Relaxed structures from a DFT study of WF6 adsorbed on bare CoSi2(111), ending in a Si-Co-Si trilayer

They can include metastable forms and reference structures, such as a clean host or a free molecule. Learned potentials proposed many of the starting structures, and made any amorphous part.

A slab (Co27F6Si54W), relaxed in vdW-DF2 with the first 27 atoms held:
88
Lattice="11.6053 0 0 -5.8027 10.0505 0 0 0 29.8932" pbc="T T F"
Si 0 0 5.154
Si 3.869 0 5.154
Si 7.737 0 5.154
Si -1.934 3.35 5.154
Si 1.934 3.35 5.154
Si 5.802 3.35 5.154
Si -3.869 6.7 5.154
Si 0 6.7 5.154
Si 3.869 6.7 5.154
Co 0 2.234 5.944
Co 3.869 2.234 5.944
Co 7.737 2.234 5.944
Co -1.934 5.584 5.944
Co 1.934 5.584 5.944
Co 5.802 5.584 5.944
Co -3.869 8.934 5.944
Co 0 8.934 5.944
Co 3.869 8.934 5.944
Si 1.934 1.116 6.733
Si 5.802 1.116 6.733
Si 9.671 1.116 6.733
Si 0 4.466 6.733
Si 3.869 4.466 6.733
Si 7.737 4.466 6.733
Si -1.934 7.817 6.733
Si 1.934 7.817 6.733
Si 5.802 7.817 6.733
Si -0.034 2.212 8.282
Si 3.883 2.232 8.277
Si 7.739 2.279 8.285
Si -1.938 5.583 8.294
Si 1.943 5.582 8.279
Si 5.783 5.565 8.27
Si -3.868 8.922 8.293
Si -0.015 8.915 8.291
Si 3.911 8.901 8.286
Co 1.919 1.123 9.096
Co 5.835 1.112 9.086
Co 9.639 1.09 9.087
Co 0 4.442 9.104
Co 3.859 4.452 9.107
Co 1.953 7.829 9.089
Co 7.731 4.521 9.168
Co 5.855 7.772 9.175
Co -1.953 7.802 9.308
Si 11.589 0.001 9.838
Si 3.869 0.061 9.766
Si 0.055 6.664 9.779
Si 1.922 3.335 9.923
Si 5.797 3.34 9.892
Si 9.664 3.323 9.855
Si 3.865 6.683 9.886
Si 1.931 10.036 9.954
Si 7.72 6.675 10.144
Si 1.905 1.101 11.485
Si 5.809 1.085 11.459
Si 9.638 1.075 11.459
Si -0.008 4.41 11.492
Si 3.795 4.399 11.454
Si 1.93 7.799 11.461
Si 7.681 4.473 11.574
Si 5.806 7.725 11.588
Si -2.126 7.675 11.77
Co -0.059 6.698 12.073
Co -1.944 9.957 12.053
Co 5.764 3.308 12.225
Co 9.618 3.322 12.176
Co 3.837 6.651 12.22
Co 5.774 9.984 12.156
Co 1.888 3.295 12.3
Co 1.923 10.022 12.342
Si -0.073 2.174 12.949
Si 3.848 2.163 12.919
Si 1.883 5.566 12.922
Si 0.007 8.919 12.909
Si 7.703 2.205 12.996
Co 7.643 6.622 12.967
Si 3.842 8.892 12.987
Si 5.6 5.441 13.07
Si -1.859 5.457 13.095
Si -3.915 9.03 13.075
F -1.279 5.401 14.64
F -3.696 9.565 14.622
F 5.454 5.37 14.889
W 7.311 6.443 15.239
F 7.808 4.674 15.672
F 6.024 7.761 15.65
F -2.831 7.292 16.04
